Relaxed structures from a DFT study of the reaction B-C + H2O → B-OH + H-C of one molecule with one B-C bond in amorphous SiBCN with 8% H (modelled as Si28B24N54C8H10)

They can include metastable forms, forms that only their symmetry keeps from distorting, and reference structures, such as a clean host or a free molecule. Many lattices were held, and may come from another functional. Learned potentials proposed many of the starting structures, and made any amorphous part.

A cell of the film with the gas or its products, at a minimum along the reaction's path (24 B, 8 C, 12 H, 54 N, 1 O and 28 Si atoms), relaxed in r2SCAN+rVV10:
127
Lattice="10.8707 -0.2289 -0.0519 -0.2231 10.5665 0.1916 -0.0563 0.1841 11.2328" pbc="T T T"
H 7.117 0.122 0.146
H 8.882 4.258 0.066
N 10.814 -0.007 0.385
Si 4.991 7.104 0.411
N 3.27 4.329 0.617
N 2.223 1.066 0.654
H 2.505 3.678 0.742
Si 8.456 2.118 0.791
N 9.168 3.665 0.846
B 0.838 1.219 1.007
N 6.673 7.348 0.982
N 8.689 8.89 1.066
B 9.349 10.213 1.194
Si 5.653 2.992 1.531
N 3.854 6.857 1.596
N 8.978 0.736 1.711
N 6.94 1.94 1.663
N 4.147 10.151 1.706
Si 3.248 0.857 2.001
Si 3.929 5.161 2.004
N 0.581 2.126 2.071
B 9.257 4.242 2.178
Si 7.077 5.958 2.215
Si 7.559 8.442 2.336
N 4.301 2.201 2.521
C 5.768 4.62 2.453
N 8.668 5.465 2.555
Si 7.594 0.809 2.742
N 6.719 9.793 2.902
B 0.429 3.189 3.027
Si 3.216 7.212 3.133
H 0.921 7.633 3.122
Si 5.02 9.67 3.126
B 0.634 1.116 3.172
N 9.955 3.473 3.183
N 2.829 5.474 3.321
N 1.79 8.093 3.399
C 2.051 0.552 3.468
C 7.366 7.192 3.625
N 4.547 8.171 3.781
N 10.493 0.864 4.122
B 8.501 6.068 4.104
N 5.12 0.219 4.206
N 7.868 1.7 4.194
Si 4.678 1.835 4.218
Si 9.473 2.267 4.285
C 1.412 3.322 4.293
B 2.209 1.948 4.425
B 2.546 4.453 4.356
Si 6.216 4.482 4.424
Si 1.579 9.412 4.459
Si 5.847 7.411 4.621
N 5.258 5.844 4.873
H 10.416 5.83 4.944
N 9.736 6.588 4.855
N 7.811 4.96 4.982
N -0.045 9.436 5.101
B 0.1 0.269 5.291
C 5.744 2.858 5.283
H 5.001 10.307 5.297
N 3.31 1.794 5.365
B 7.069 1.973 5.399
N 3.362 4.469 5.505
B 4.075 5.734 5.632
B 0.538 3.588 5.68
N 10.062 2.85 5.789
Si 10.175 7.875 5.91
N 2.574 9.318 5.871
Si 2.834 0.365 6.297
N 6.084 8.059 6.257
C 0.958 0.795 6.536
Si 4.274 3.418 6.493
B 7.923 5.109 6.453
N 7.738 1.415 6.576
H 1.006 1.888 6.59
B 7.481 7.679 6.608
C 3.69 6.718 6.742
N 8.661 8.532 6.726
O 1.061 4.273 6.762
N 0.678 7.543 6.938
Si 2.386 7.966 6.987
Si 9.06 2.499 7.101
B 5.023 7.475 7.061
N 7.624 6.354 7.208
N 8.103 3.93 7.332
N 5.199 4.645 7.441
H 0.534 6.62 7.353
H 0.467 4.231 7.529
N 3.905 0.183 7.637
B 7.185 1.104 7.872
N 3.521 2.756 7.948
B 4.26 5.701 8.066
Si 6.583 3.943 8.161
Si 0.315 0.57 8.266
Si 8.546 9.198 8.35
N 9.926 1.651 8.469
N 5.165 7.112 8.534
N 7.973 0.116 8.61
Si 4.529 1.503 8.558
C 6.253 2.123 8.63
N 2.916 8.554 8.609
B 2.717 10.009 8.726
Si 6.936 6.628 8.8
B 2.918 3.664 8.918
N 10.124 9.487 8.881
H -0.128 8.917 9.06
N 1.81 0.22 9.162
N 3.366 5.032 9.2
B 4.143 8.085 9.238
B 8.747 1.2 9.288
N 6.931 5.064 9.511
N 7.725 8.043 9.483
N 2.019 2.95 9.79
B 6.693 2.403 10.113
N 4.171 0.9 10.164
Si 2.491 1.344 10.253
N 8.06 1.96 10.367
H 1.503 3.493 10.474
B 5.97 4.751 10.535
B 3.709 5.093 10.61
N 4.452 8.542 10.577
N 5.008 5.758 10.946
N 5.887 3.374 10.989
Si 7.409 8.702 11.073
N 6.348 10.069 11.192
Si 4.649 10.162 11.266
H 0.117 10.273 11.278

A cell of the film after the reaction (24 B, 8 C, 12 H, 54 N, 1 O and 28 Si atoms), relaxed in r2SCAN+rVV10:
127
Lattice="10.8707 -0.2289 -0.0519 -0.2231 10.5665 0.1916 -0.0563 0.1841 11.2328" pbc="T T T"
H 7.123 0.119 0.145
H 8.892 4.251 0.056
N 10.814 -0.028 0.381
Si 4.992 7.103 0.411
N 3.266 4.325 0.615
N 2.225 1.041 0.654
H 2.499 3.677 0.736
Si 8.459 2.111 0.786
N 9.168 3.66 0.842
B 0.84 1.194 1
N 6.671 7.342 0.983
N 8.689 8.878 1.072
B 9.35 10.2 1.196
Si 5.656 2.985 1.53
N 3.853 6.855 1.595
N 8.977 0.727 1.706
N 6.943 1.934 1.66
N 4.153 10.142 1.707
Si 3.249 0.844 2
Si 3.938 5.157 1.991
N 0.575 2.105 2.057
B 9.26 4.236 2.174
Si 7.082 5.95 2.212
Si 7.556 8.434 2.338
N 4.304 2.192 2.519
C 5.772 4.615 2.451
N 8.671 5.459 2.555
Si 7.597 0.804 2.74
N 6.722 9.787 2.907
B 0.433 3.174 3.004
Si 3.222 7.205 3.135
H 0.921 7.608 3.147
Si 5.024 9.663 3.129
B 0.632 1.102 3.165
N 9.96 3.461 3.172
N 2.85 5.459 3.32
N 1.79 8.072 3.415
C 2.051 0.54 3.465
C 7.362 7.183 3.626
N 4.549 8.163 3.783
N 10.494 0.858 4.117
B 8.502 6.066 4.107
N 5.119 0.208 4.211
N 7.867 1.698 4.191
Si 4.679 1.824 4.215
Si 9.475 2.26 4.282
C 1.426 3.314 4.259
B 2.55 4.44 4.331
B 2.21 1.938 4.412
Si 6.22 4.481 4.422
Si 1.577 9.403 4.463
Si 5.844 7.398 4.623
N 5.242 5.83 4.877
N 9.735 6.584 4.86
N 7.809 4.961 4.985
H 10.381 5.806 5.008
N -0.046 9.433 5.104
B 0.1 0.268 5.291
C 5.74 2.859 5.276
H 4.994 10.296 5.302
N 3.311 1.794 5.358
B 7.079 1.98 5.401
N 3.315 4.486 5.549
B 0.516 3.629 5.645
B 4.066 5.743 5.647
N 10.061 2.854 5.775
Si 10.173 7.873 5.915
N 2.568 9.319 5.879
Si 2.826 0.371 6.298
N 6.079 8.054 6.256
C 0.954 0.806 6.534
Si 4.296 3.417 6.493
H 1.913 4.629 6.505
B 7.927 5.112 6.458
N 7.754 1.44 6.579
H 0.987 1.901 6.58
B 7.479 7.681 6.609
O 0.962 4.397 6.679
C 3.685 6.729 6.747
N 8.655 8.536 6.725
N 0.671 7.537 6.949
Si 2.374 7.972 6.997
Si 9.092 2.527 7.114
B 5.02 7.479 7.066
N 7.621 6.357 7.21
N 8.108 3.94 7.339
N 5.205 4.648 7.438
H 0.515 6.613 7.364
N 3.902 0.185 7.634
B 7.19 1.115 7.864
N 3.518 2.76 7.938
B 4.269 5.703 8.075
Si 6.591 3.946 8.163
Si 0.312 0.578 8.266
Si 8.544 9.203 8.348
N 9.927 1.646 8.476
N 5.163 7.107 8.537
N 7.967 0.117 8.603
Si 4.529 1.503 8.555
C 6.25 2.128 8.625
N 2.916 8.556 8.615
B 2.716 10.013 8.727
Si 6.941 6.628 8.802
B 2.918 3.659 8.923
N 10.124 9.489 8.875
H -0.131 8.916 9.046
N 1.809 0.219 9.16
N 3.371 5.028 9.199
B 4.141 8.084 9.241
B 8.746 1.197 9.283
N 6.927 5.066 9.515
N 7.725 8.044 9.484
N 2.037 2.942 9.802
B 6.692 2.401 10.11
N 4.174 0.893 10.16
Si 2.493 1.335 10.255
N 8.057 1.955 10.364
H 1.482 3.482 10.456
B 5.968 4.749 10.538
B 3.707 5.09 10.61
N 4.456 8.54 10.578
N 5.885 3.371 10.989
N 5.005 5.754 10.952
Si 7.412 8.697 11.075
N 6.354 10.065 11.195
H 0.111 10.248 11.273
Si 4.654 10.159 11.265

A cell of the film with the gas or its products, at a minimum along the reaction's path (24 B, 8 C, 12 H, 54 N, 1 O and 28 Si atoms), relaxed in r2SCAN+rVV10:
127
Lattice="10.8446 0.0363 -0.2325 0.0377 11.1321 0.0623 -0.2344 0.0622 10.9848" pbc="T T T"
N 6.253 0.439 0.065
N 4.554 4.072 0.098
O 9.265 9.442 0.118
H 8.789 0.978 0.172
N 8.014 6.809 0.17
B 2.182 7.22 0.264
N 4.078 1.268 0.382
Si 3.369 2.822 0.365
C 7.318 4.041 0.548
N 3.608 7.652 0.498
N 8.388 1.826 0.559
H 0.184 7.819 0.612
B 5.786 4.553 0.853
N 1.144 8.038 0.881
H 9.082 9.945 0.936
C 1.288 11.081 1.017
B 6.215 9 1.291
Si 5.24 0.356 1.449
N 5.733 5.715 1.74
Si 7.266 6.671 1.679
N 5.075 9.787 1.749
Si 1.193 9.441 1.916
N 2.602 2.606 1.986
B 8.07 4.249 2.004
Si 1.548 1.268 2.091
Si 3.919 8.499 2.07
Si 7.763 1.63 2.167
N 6.961 8.259 2.282
N 8.585 0.195 2.544
N 8.217 5.59 2.565
N 6.104 1.174 2.651
H 2.72 5.145 2.771
N 2.645 9.32 2.812
N 8.366 3.122 2.898
N -0.025 9.632 3.107
H 8.015 10.645 3.06
Si 10.12 0.074 3.243
Si 4.869 5.723 3.229
N 0.339 1.44 3.289
N 3.504 4.718 3.264
N 4.378 7.364 3.349
Si 3.265 3.064 3.581
B 6.709 8.31 3.716
Si 5.341 0.879 4.223
Si 7.65 5.743 4.162
B 2.802 9.944 4.171
N 6.026 5.093 4.426
C 3.617 0.095 4.454
B 0.635 2.291 4.454
N 4.696 2.549 4.475
N 7.402 7.377 4.53
N 5.7 9.02 4.514
Si 8.752 3.296 4.614
B 4.625 8.077 4.614
N 2.026 2.602 4.728
Si 0.061 9.218 4.831
N 8.891 4.99 5.026
H 10.423 6.97 4.963
C 9.989 10.845 5.056
N 10.393 2.701 5.218
N 10.088 7.893 5.225
N 7.284 2.794 5.344
Si 5.765 3.639 5.323
C 1.814 9.087 5.287
N 6.72 11.093 5.285
H 6.983 7.402 5.46
B 6.082 9.829 5.633
Si 2.769 1.28 5.73
H 2.622 4.037 5.682
N 3.952 7.867 5.849
Si 8.394 10.816 5.865
B 2.502 7.848 6.006
H 7.338 2.139 6.111
N 2.885 4.861 6.227
B 9.087 7.935 6.231
N 1.384 0.352 6.301
Si 10.551 0.956 6.341
B 8.92 5.304 6.427
B 2.02 10.143 6.396
N 8.47 9.213 6.616
B 1.838 5.559 6.942
N 8.735 6.65 6.941
N 8.835 0.891 6.987
Si 10.674 3.547 6.981
N 5.081 3.789 6.961
N 5.89 9.373 7.055
N 9.095 4.096 7.249
B 3.883 4.609 7.234
N 2.115 6.983 7.183
Si 4.336 8.753 7.295
N 3.098 9.954 7.333
H 5.694 0.589 7.538
C 3.39 1.784 7.517
B 4.891 2.425 7.481
N 6.037 1.544 7.646
N 0.884 4.774 7.769
N 0.286 2.067 7.899
Si 7.415 9.265 7.919
Si 7.682 1.28 8.234
B 3.176 6.753 8.209
Si 3.284 0.098 8.328
B 8.185 6.628 8.27
B 8.347 4.02 8.48
Si 1.816 2.047 8.657
C 3.471 5.245 8.68
N 4.037 7.817 8.687
N 7.962 5.337 8.934
N 7.731 7.878 8.89
N 7.502 10.712 8.931
N 7.992 2.77 9.2
Si 1.83 4.815 9.331
N 1.904 0.421 9.357
N 4.629 10.961 9.379
B 4.4 5.046 9.928
N 1.967 3.174 10.003
Si 6.16 10.411 9.967
N 5.466 6.017 10.063
Si 4.698 7.596 10.267
B 7.371 7.945 10.295
B 4.732 0.754 10.401
Si 7.102 5.529 10.363
H 8.896 10.122 10.359
N 1.434 6.08 10.497
B 1.518 0.17 10.62
B 7.697 2.885 10.673
H 0.424 6.059 10.667
C 6.114 8.761 10.726

A cell of the film after the reaction (24 B, 8 C, 12 H, 54 N, 1 O and 28 Si atoms), relaxed in r2SCAN+rVV10:
127
Lattice="10.8446 0.0363 -0.2325 0.0377 11.1321 0.0623 -0.2344 0.0622 10.9848" pbc="T T T"
O 9.234 8.972 -0.052
N 6.251 0.423 0.109
N 4.585 4.122 0.11
H 8.715 0.979 0.179
N 8.172 6.806 0.188
B 2.135 7.196 0.321
N 4.096 1.304 0.402
Si 3.393 2.86 0.381
C 7.345 4.096 0.532
N 8.332 1.842 0.553
N 3.549 7.628 0.552
H 0.144 7.744 0.767
B 5.83 4.598 0.857
N 1.109 8.001 0.959
C 1.334 11.065 1.036
B 6.164 9.026 1.328
Si 5.227 0.369 1.485
N 5.796 5.782 1.725
Si 7.356 6.727 1.679
N 5.037 9.807 1.819
N 2.622 2.626 1.998
B 8.102 4.278 1.992
Si 1.184 9.435 1.952
Si 1.602 1.253 2.125
Si 3.897 8.496 2.113
Si 7.76 1.646 2.179
N 6.985 8.309 2.281
N 8.618 0.259 2.578
N 8.264 5.612 2.567
N 6.109 1.177 2.679
H 2.781 5.152 2.742
H 8.119 10.531 2.724
N 8.378 3.142 2.888
N 2.626 9.302 2.858
N -0.028 9.647 3.133
N 3.565 4.727 3.237
Si 4.921 5.747 3.22
Si 10.134 0.096 3.257
N 0.373 1.447 3.305
N 4.403 7.375 3.378
Si 3.295 3.08 3.586
B 6.736 8.328 3.725
Si 7.683 5.745 4.156
B 2.8 9.956 4.194
Si 5.355 0.876 4.251
C 3.613 0.117 4.446
N 6.063 5.093 4.414
B 0.66 2.305 4.461
N 4.712 2.555 4.501
N 7.433 7.379 4.518
Si 8.775 3.297 4.603
N 5.735 9.009 4.566
N 2.049 2.634 4.735
B 4.65 8.078 4.653
H 10.442 6.984 4.942
Si 0.074 9.243 4.852
N 8.924 4.987 5.011
C 10.011 10.868 5.077
N 10.413 2.706 5.228
N 10.109 7.902 5.218
N 7.309 2.796 5.341
Si 5.792 3.648 5.328
C 1.825 9.11 5.318
N 6.705 11.095 5.348
H 7.013 7.397 5.447
Si 2.788 1.315 5.739
H 2.649 4.051 5.691
B 6.128 9.8 5.696
N 3.962 7.879 5.884
Si 8.404 10.835 5.868
B 2.509 7.867 6.025
H 7.379 2.16 6.123
N 2.905 4.878 6.236
B 9.098 7.942 6.207
N 1.411 0.378 6.323
Si 10.569 0.967 6.355
B 8.929 5.3 6.407
B 2.055 10.174 6.411
N 8.487 9.224 6.598
B 1.845 5.566 6.941
N 8.732 6.648 6.902
N 8.848 0.895 7.007
Si 10.686 3.553 6.986
N 5.111 3.82 6.971
N 5.954 9.297 7.132
N 9.106 4.106 7.245
B 3.905 4.636 7.243
N 2.094 6.992 7.182
Si 4.358 8.76 7.333
N 3.162 10.003 7.321
H 5.715 0.619 7.544
C 3.407 1.826 7.523
B 4.916 2.457 7.496
N 6.061 1.571 7.663
N 0.901 4.774 7.776
N 0.295 2.079 7.919
Si 7.516 9.263 7.968
B 3.141 6.772 8.218
Si 3.309 0.142 8.327
Si 7.702 1.293 8.254
B 8.261 6.63 8.252
B 8.362 4.035 8.478
Si 1.829 2.068 8.671
C 3.482 5.273 8.693
N 3.957 7.852 8.72
N 7.993 5.362 8.93
N 8.045 7.915 8.922
N 7.527 10.713 8.972
N 8.008 2.795 9.203
Si 1.841 4.824 9.342
N 1.929 0.44 9.369
N 4.655 11.035 9.374
B 4.429 5.094 9.937
N 1.99 3.192 10.018
Si 6.152 10.432 9.976
N 5.486 6.097 10.053
Si 7.12 5.605 10.346
Si 4.595 7.618 10.299
H 9.148 9.768 10.315
B 4.751 0.787 10.428
B 8.358 7.973 10.356
H 6.666 8.166 10.424
N 1.409 6.071 10.518
B 1.558 0.176 10.637
B 7.695 2.921 10.669
H 0.398 6.026 10.674
C 5.897 8.816 10.768

A cell of the film with the gas or its products, at a minimum along the reaction's path (24 B, 8 C, 12 H, 54 N, 1 O and 28 Si atoms), relaxed in r2SCAN+rVV10:
127
Lattice="11.104 -0.0794 -0.009 -0.0814 11.1302 0.3757 -0.0096 0.3697 10.8631" pbc="T T T"
Si 5.854 3.843 0.337
N 5.545 5.498 0.309
N 10.832 7.194 0.269
C 2.42 7.54 0.49
N 3.783 10.15 0.518
N 9.017 8.954 0.567
B 8.057 7.829 0.735
N 10.706 3.304 0.763
N 2.195 4.782 0.799
N 10.874 10.334 1.155
H 5.428 5.838 1.272
B 2.134 6.146 1.276
Si 5.671 8.346 1.271
B 9.402 10.162 1.297
C 2.067 1.724 1.397
Si 3.84 2.255 1.41
Si 1.24 3.405 1.44
B 4.751 10.815 1.43
Si 2.865 9.015 1.606
N 8.88 0.036 1.789
Si 10.623 6.458 1.819
N 7.087 7.502 1.815
N 4.55 0.799 1.882
N 6.056 3.36 1.937
B 9.89 3.623 1.94
C 5.953 10.022 1.911
N 9.5 5.004 2.187
N 1.196 6.359 2.4
B 0.4 9.961 2.36
C 4.25 8.214 2.504
N 1.846 10.025 2.62
B 4.991 4.208 2.737
N 3.829 3.368 2.78
N 9.843 7.494 2.839
Si 2.01 0.541 2.853
Si 7.299 10.727 2.903
B 6.906 2.813 2.979
N 9.841 2.618 3.123
B 4.974 9.442 3.112
B 8.405 5.068 3.227
N 5.173 5.472 3.183
Si 9.96 0.119 3.278
N 1.083 3.396 3.263
B 0.115 2.321 3.353
B 9.509 8.782 3.37
N 0.405 0.966 3.499
N 10.577 9.687 3.482
Si 4.849 0.686 3.614
C 6.698 1.234 3.6
N 7.751 3.822 3.611
Si 7.255 7.461 3.608
Si 4.386 6.823 3.732
B 1.428 6.569 3.807
C 8.069 9.078 3.898
Si 2.691 2.954 3.972
B 9.768 6.608 3.986
N 3.126 1.214 4.088
N 8.364 6.182 4.181
N 4.839 10.102 4.408
N 2.77 6.564 4.527
N 8.86 0.115 4.63
Si 9.05 3.128 4.591
C 0.086 6.382 4.648
N 5.798 7.55 4.575
B 7.763 1.126 4.754
H 5.917 4.061 5.012
B 8.048 9.962 5.143
Si 0.569 4.59 5.177
N 2.256 3.902 5.346
Si 5.586 8.95 5.549
N 8.081 2.189 5.672
N 10.182 3.824 5.687
N 5.893 3.575 5.916
Si 2.809 5.445 5.87
N 7.03 9.735 6.131
H 0.72 9.198 6.155
B 7.269 3.191 6.332
Si 0.08 6.939 6.46
N 4.283 5.384 6.687
N 1.152 5.547 6.781
B 5.014 4.085 6.896
H 8.853 6.711 6.879
N 4.734 8.295 6.878
N 0.663 8.533 6.927
H 7.007 10.249 7.009
Si 9.595 4.508 7.236
N 9.718 6.251 7.166
N 7.93 4.015 7.383
H 4.073 8.893 7.379
Si 4.827 6.737 7.641
H 4.57 1.013 7.886
B 0.987 4.847 8.111
N 5.282 3.543 8.238
N 10.823 4.126 8.469
N 6.264 6.21 8.491
Si 6.72 4.496 8.554
Si 1.115 8.951 8.576
N 4.199 1.263 8.804
N 2.208 5.085 8.833
B 2.383 6.509 8.879
N 3.666 7.054 8.867
N 2.756 9.646 9.015
B 4.597 2.613 9.178
N 1.191 7.324 9.16
O 7.452 1.093 9.585
H 9.31 1.36 9.557
N 10.331 1.487 9.646
H 8.473 7.54 9.617
N 10.965 9.612 9.609
H 7.329 2.011 9.909
Si 10.942 3.09 9.914
Si 3.115 11.111 9.892
N 1.729 0.653 9.952
Si 3.661 8.37 9.977
N 1.535 3.055 10.105
N 7.198 3.952 10.123
Si 6.272 6.943 10.09
Si 2.734 4.284 10.223
H 7.182 0.507 10.31
N 7.91 7.337 10.443
N 5.349 8.41 10.425
Si 0.068 11.258 10.386
H 8.028 4.41 10.514
C 4.302 3.321 10.593
B 1.065 7.595 10.578
B 10.239 8.817 10.689
B 1.822 1.819 10.792

A cell of the film after the reaction (24 B, 8 C, 12 H, 54 N, 1 O and 28 Si atoms), relaxed in r2SCAN+rVV10:
127
Lattice="11.104 -0.0794 -0.009 -0.0814 11.1302 0.3757 -0.0096 0.3697 10.8631" pbc="T T T"
N 10.868 7.176 0.285
Si 5.917 3.817 0.386
N 5.642 5.475 0.353
C 2.455 7.526 0.498
N 3.853 10.182 0.476
N 9.062 8.946 0.577
B 8.09 7.831 0.73
N 10.743 3.273 0.781
N 2.19 4.78 0.82
N 10.918 10.331 1.156
H 5.557 5.822 1.318
B 2.16 6.143 1.299
Si 5.705 8.35 1.266
B 9.444 10.157 1.3
C 2.109 1.718 1.422
B 4.806 10.845 1.42
Si 3.86 2.297 1.542
Si 1.27 3.395 1.483
Si 2.917 9.029 1.581
N 8.924 0.028 1.797
Si 10.659 6.442 1.835
N 7.124 7.506 1.81
N 4.59 0.813 1.903
C 5.976 10.019 1.93
N 6.106 3.347 1.995
B 9.927 3.598 1.959
N 9.542 4.981 2.206
N 1.23 6.359 2.424
B 0.445 9.95 2.357
C 4.281 8.216 2.501
N 1.893 10.021 2.608
B 5.052 4.209 2.788
Si 2.051 0.525 2.872
N 3.884 3.376 2.909
N 9.877 7.475 2.852
Si 7.337 10.717 2.898
B 6.958 2.79 3.022
N 9.888 2.593 3.14
B 5.011 9.436 3.12
N 5.237 5.491 3.176
Si 10.002 0.096 3.288
N 1.125 3.38 3.311
B 8.451 5.048 3.252
B 0.159 2.297 3.381
B 9.549 8.767 3.372
N 0.448 0.943 3.522
N 10.624 9.668 3.478
Si 4.896 0.664 3.636
C 6.748 1.209 3.623
N 7.809 3.8 3.647
Si 7.288 7.452 3.605
Si 4.421 6.824 3.733
B 1.463 6.551 3.829
C 8.109 9.066 3.898
Si 2.727 2.924 4.048
B 9.801 6.592 4.001
N 3.16 1.185 4.117
N 8.395 6.171 4.194
N 4.869 10.083 4.426
N 2.81 6.529 4.542
Si 9.104 3.096 4.613
N 5.832 7.547 4.575
C 0.119 6.359 4.665
B 7.815 1.095 4.771
H 5.987 4.096 4.958
N 8.832 11.218 5.023
B 8.089 9.941 5.15
Si 0.608 4.566 5.191
N 2.282 3.866 5.415
Si 5.623 8.935 5.562
N 8.133 2.157 5.693
N 10.232 3.795 5.707
N 5.96 3.594 5.851
Si 2.845 5.421 5.897
N 7.072 9.715 6.138
H 0.75 9.177 6.172
B 7.318 3.187 6.307
Si 0.11 6.917 6.471
N 4.331 5.353 6.695
B 5.08 4.06 6.848
N 1.189 5.54 6.804
H 8.886 6.675 6.87
N 4.786 8.263 6.898
N 0.686 8.507 6.939
H 7.037 10.241 7.009
Si 9.64 4.487 7.247
N 9.751 6.228 7.178
N 7.984 3.991 7.381
H 4.14 8.869 7.411
Si 4.864 6.701 7.652
H 3.355 1.599 7.9
N 5.386 3.411 8.14
B 1.02 4.827 8.127
N 4.08 1.16 8.475
N 10.859 4.105 8.488
Si 6.766 4.437 8.549
N 6.275 6.135 8.518
B 5.28 1.991 8.586
Si 1.141 8.904 8.587
N 2.243 5.048 8.847
B 2.411 6.472 8.888
N 3.697 7.008 8.874
N 2.765 9.572 9.021
N 1.213 7.277 9.175
O 6.286 1.399 9.323
H 9.374 1.362 9.494
N 10.377 1.464 9.64
H 6.939 2.053 9.643
H 8.501 7.565 9.601
N 10.999 9.585 9.616
Si 3.164 11.06 9.819
N 1.786 0.625 9.943
Si 10.99 3.074 9.933
Si 3.689 8.321 9.978
N 1.58 3.018 10.112
N 7.229 3.894 10.126
Si 6.314 6.912 10.104
H 4.332 2.5 10.206
Si 2.75 4.274 10.256
N 7.945 7.351 10.428
N 5.372 8.373 10.426
Si 0.124 11.226 10.388
H 8.083 4.324 10.497
B 1.099 7.567 10.589
B 10.276 8.798 10.703
B 1.884 1.789 10.805
C 4.289 3.421 10.786

A cell of the film with the gas or its products, at a minimum along the reaction's path (24 B, 8 C, 12 H, 54 N, 1 O and 28 Si atoms), relaxed in r2SCAN+rVV10:
127
Lattice="10.8707 -0.2289 -0.0519 -0.2231 10.5665 0.1916 -0.0563 0.1841 11.2328" pbc="T T T"
H 7.156 0.097 0.094
H 8.912 4.224 0.111
N 10.829 -0.043 0.36
Si 5.003 7.048 0.456
N 2.255 1.003 0.633
N 3.319 4.271 0.648
H 2.57 3.597 0.745
Si 8.501 2.085 0.822
N 9.212 3.635 0.89
B 0.869 1.168 0.985
N 6.701 7.309 0.977
N 8.723 8.844 1.077
B 9.376 10.172 1.2
Si 5.692 2.95 1.539
N 9.017 0.692 1.729
N 6.98 1.898 1.682
N 3.885 6.768 1.658
N 4.193 10.094 1.711
Si 3.29 0.792 1.98
N 0.6 2.067 2.054
Si 3.926 5.066 2.093
B 9.322 4.238 2.21
Si 7.084 5.907 2.22
Si 7.574 8.391 2.333
N 4.346 2.139 2.516
C 5.795 4.564 2.48
N 8.689 5.446 2.577
Si 7.637 0.773 2.771
N 6.762 9.75 2.9
B 0.507 3.11 3.048
B 0.66 1.049 3.145
Si 5.059 9.618 3.141
N 10.079 3.508 3.213
Si 3.207 7.121 3.183
H 0.915 7.586 3.16
C 2.083 0.449 3.424
N 2.821 5.38 3.392
N 1.786 8.005 3.485
C 7.312 7.143 3.613
N 4.521 8.144 3.818
N 10.503 0.847 4.103
B 8.477 6.078 4.106
N 5.247 0.189 4.205
N 7.936 1.728 4.204
Si 4.778 1.798 4.212
B 2.36 1.813 4.311
Si 9.535 2.32 4.306
C 1.513 3.07 4.302
Si 6.235 4.461 4.445
H 10.505 6.161 4.524
Si 1.616 9.374 4.486
B 2.308 4.48 4.58
Si 5.818 7.359 4.635
N 9.686 6.694 4.806
N 5.232 5.789 4.906
N 7.835 4.957 4.996
O 1.027 5.346 5.183
N 0.003 9.451 5.152
B 0.14 0.285 5.282
N 3.425 1.717 5.299
C 5.801 2.843 5.304
H 5.114 10.293 5.306
B 7.135 1.98 5.419
H 0.296 4.748 5.47
B 0.696 2.473 5.673
N 3.309 4.434 5.66
B 4.051 5.686 5.694
H 1.119 6.086 5.849
N 10.22 2.816 5.85
Si 10.145 7.909 5.914
N 2.568 9.337 5.929
Si 2.877 0.419 6.295
N 6.095 8.027 6.258
C 1.009 1.065 6.415
Si 4.334 3.415 6.513
B 7.961 5.107 6.46
N 7.804 1.417 6.592
B 7.488 7.667 6.61
N 8.655 8.538 6.718
C 3.706 6.721 6.778
N 0.698 7.502 6.928
Si 2.426 7.987 7.038
Si 9.135 2.509 7.127
B 5.046 7.464 7.084
N 7.664 6.349 7.217
N 8.163 3.929 7.329
N 5.255 4.639 7.471
N 3.969 0.176 7.617
H 0.453 6.798 7.632
B 7.249 1.106 7.886
N 3.584 2.73 7.963
B 4.304 5.684 8.101
Si 0.377 0.709 8.165
Si 6.645 3.938 8.177
Si 8.608 9.217 8.337
N 9.966 1.695 8.495
N 8.037 0.118 8.626
Si 4.595 1.478 8.565
C 6.314 2.117 8.645
N 5.207 7.111 8.558
N 2.949 8.562 8.648
N 10.223 9.56 8.706
B 2.771 10.026 8.707
Si 6.992 6.623 8.814
B 2.973 3.638 8.931
H -0.002 9.024 8.934
N 1.849 0.263 9.075
N 3.41 5.006 9.225
B 8.806 1.203 9.308
B 4.176 8.064 9.275
N 6.991 5.059 9.531
N 7.808 8.039 9.479
N 2.068 2.931 9.799
B 6.751 2.39 10.131
N 4.208 0.846 10.158
Si 2.53 1.32 10.232
N 8.113 1.943 10.395
H 1.543 3.479 10.473
B 6.021 4.734 10.549
B 3.754 5.05 10.644
N 4.458 8.49 10.627
N 5.943 3.354 11.003
N 5.046 5.726 10.953
Si 7.45 8.667 11.075
N 6.385 10.029 11.176
H 0.121 10.241 11.238
Si 4.687 10.114 11.275
